Relaxed structures from a DFT study of the aqueous cleavage of the Si-O bond of Si(C2H5)(OH)2-OSiH3 (a cluster model of a low-k film or a silane's monolayer) by OH⁻; 3 further explicit waters

They can include metastable forms and fragments. Learned potentials proposed many of the starting structures.

The reactants' complex (2 C, 17 H, 7 O and 2 Si atoms, charge -1, singlet), relaxed in B3LYP-D4 in a continuum of water:
28
pbc="F F F"
C -2.557 -1.229 0.706
C -1.172 -1.802 1.048
Si 0.245 -0.857 0.294
O 0.251 0.709 0.645
O 1.633 -1.635 0.768
O 0.146 -1.05 -1.364
Si 0.007 -0.231 -2.773
O -1.625 2.219 -0.484
O 2.355 2.045 -0.134
O -0.637 1.414 3.04
O 3.872 -0.217 -0.03
H -2.724 -1.198 -0.383
H -2.67 -0.199 1.082
H -3.37 -1.83 1.146
H -1.102 -2.854 0.718
H -1.029 -1.821 2.144
H -0.3 1.135 2.137
H 2.477 -1.197 0.499
H 0.591 -1.06 -3.857
H -1.419 0.029 -3.094
H 0.73 1.065 -2.724
H -2.441 1.704 -0.407
H 2.176 2.318 -1.047
H 1.515 1.559 0.16
H -1.572 1.162 3.037
H -0.926 1.638 -0.063
H 4.141 -0.47 -0.926
H 3.404 0.652 -0.137

The products' complex (2 C, 17 H, 7 O and 2 Si atoms, charge -1, singlet), relaxed in B3LYP-D4 in a continuum of water:
28
pbc="F F F"
C 0.936 1.794 3.629
C 0.141 2.308 2.417
Si -0.125 1.066 1.069
O -1.03 1.782 -0.119
O 1.316 0.571 0.448
O 0.995 -1.181 -1.454
Si 2.156 -1.98 -2.238
O -0.941 -0.226 1.702
O -3.014 -1.305 -1.777
O -0.986 -2.296 -0.059
O -0.895 0.301 -2.425
H 1.061 2.579 4.392
H 0.43 0.942 4.112
H 1.943 1.454 3.337
H -0.852 2.67 2.738
H 0.646 3.183 1.971
H -1.024 1.34 -1.003
H 1.268 -0.118 -0.292
H 2.158 -1.694 -3.707
H 3.524 -1.632 -1.742
H 2.027 -3.464 -2.101
H -1.002 -1.03 1.12
H -2.33 -0.67 -2.102
H -3.637 -0.762 -1.273
H -0.213 -1.964 -0.6
H -1.767 -2.067 -0.608
H -0.112 -0.285 -2.153
H -0.672 0.686 -3.285

An intermediate (2 C, 17 H, 7 O and 2 Si atoms, charge -1, singlet), relaxed in B3LYP-D4 in a continuum of water:
28
pbc="F F F"
C -2.901 0.098 0.898
C -2.065 0.755 -0.213
Si -0.341 0.002 -0.387
O 0.652 0.546 -1.647
O -0.812 -1.326 -1.482
O 0.505 1.235 0.721
Si 0.153 2.621 1.484
O 2.494 -2.288 -0.057
O 1.285 -2.602 -2.58
O 0.09 -1.177 0.783
O 3.187 0.406 0.717
H -3.914 0.529 0.962
H -3.015 -0.986 0.728
H -2.428 0.221 1.886
H -2.008 1.843 -0.035
H -2.586 0.641 -1.179
H 1.181 1.307 -1.372
H -1.366 -1.987 -1.046
H -0.237 3.712 0.544
H 1.354 3.086 2.231
H -0.959 2.471 2.465
H 1.629 -2.01 0.324
H 0.493 -2.116 -2.209
H 1.617 -2.031 -3.289
H 2.264 -2.427 -1.003
H 0.381 -0.75 1.603
H 3.088 -0.516 0.4
H 2.262 0.741 0.753
